Relaxed crystal structures

ScWReO8 (P3m1), relaxed in rev-vdW-DF2:
{"group": "P3m1", "cell": {"a": 5.898, "c": 6.067}, "sites": [["Sc", "1a", 0, 0, 0], ["W", "1b", "1/3", "2/3", 0.272], ["Re", "1c", "2/3", "1/3", 0.6889], ["O", "1b", "1/3", "2/3", 0.5595], ["O", "1c", "2/3", "1/3", 0.4058], ["O", "3d", 0.1669, 0.8331, 0.1746], ["O", "3d", 0.8285, 0.1715, 0.7829]]}

CaWO4 (I41/a), relaxed in rev-vdW-DF2:
{"group": "I4_1/a", "origin": 2, "cell": {"a": 5.247, "c": 11.36}, "sites": [["Ca", "4b", 0, 0.25, 0.625], ["W", "4a", 0, 0.25, 0.125], ["O", "16f", 0.1544, 0.0072, 0.2114]]}

HfW2O8 (P-3m1), relaxed in rev-vdW-DF2:
{"group": "P-3m1", "cell": {"a": 5.903, "c": 5.992}, "sites": [["Hf", "1a", 0, 0, 0], ["W", "2d", "1/3", "2/3", 0.2947], ["O", "2d", "1/3", "2/3", 0.5843], ["O", "6i", 0.1663, 0.8337, 0.1967]]}

ThW2O8 (P-3m1), relaxed in rev-vdW-DF2:
{"group": "P-3m1", "cell": {"a": 6.395, "c": 5.067}, "sites": [["Th", "1a", 0, 0, 0], ["W", "2d", "1/3", "2/3", 0.3448], ["O", "2d", "1/3", "2/3", 0.6877], ["O", "6i", 0.1768, 0.8232, 0.242]]}

ThW2O8 (I-4), relaxed in rev-vdW-DF2:
{"group": "I-4", "cell": {"a": 5.321, "c": 11.302}, "sites": [["Th", "2b", 0, 0, 0.5], ["W", "2a", 0, 0, 0], ["W", "2d", 0, 0.5, 0.75], ["O", "8g", 0.1661, 0.763, 0.0826], ["O", "8g", 0.855, 0.7355, 0.6582]]}

ThW2O8 (I4/m), relaxed in rev-vdW-DF2:
{"group": "I4/m", "cell": {"a": 6.607, "c": 9.74}, "sites": [["Th", "2a", 0, 0, 0], ["W", "4d", 0, 0.5, 0.25], ["O", "16i", 0.0662, 0.2898, 0.1437]]}

BeWO4 (I-4), relaxed in rev-vdW-DF2:
{"group": "I-4", "cell": {"a": 5.454, "c": 7.844}, "sites": [["W", "2a", 0, 0, 0], ["Be", "2c", 0, 0.5, 0.25], ["O", "8g", 0.051, 0.2622, 0.1306]]}

ZnWO4 (I-4), relaxed in rev-vdW-DF2:
{"group": "I-4", "cell": {"a": 5.842, "c": 8.539}, "sites": [["W", "2a", 0, 0, 0], ["Zn", "2c", 0, 0.5, 0.25], ["O", "8g", 0.0727, 0.2394, 0.12]]}

CsLiWO4 (F-43m), relaxed in rev-vdW-DF2:
{"group": "F-43m", "cell": {"a": 8.477}, "sites": [["W", "4a", 0, 0, 0], ["Li", "4c", 0.25, 0.25, 0.25], ["Cs", "4b", 0.5, 0.5, 0.5], ["O", "16e", 0.1217, 0.1217, 0.1217]]}

MgWO4 (F-43m), relaxed in rev-vdW-DF2:
{"group": "F-43m", "cell": {"a": 8.61}, "sites": [["Mg", "4a", 0, 0, 0], ["W", "4c", 0.25, 0.25, 0.25], ["O", "16e", 0.1304, 0.1304, 0.1304]]}
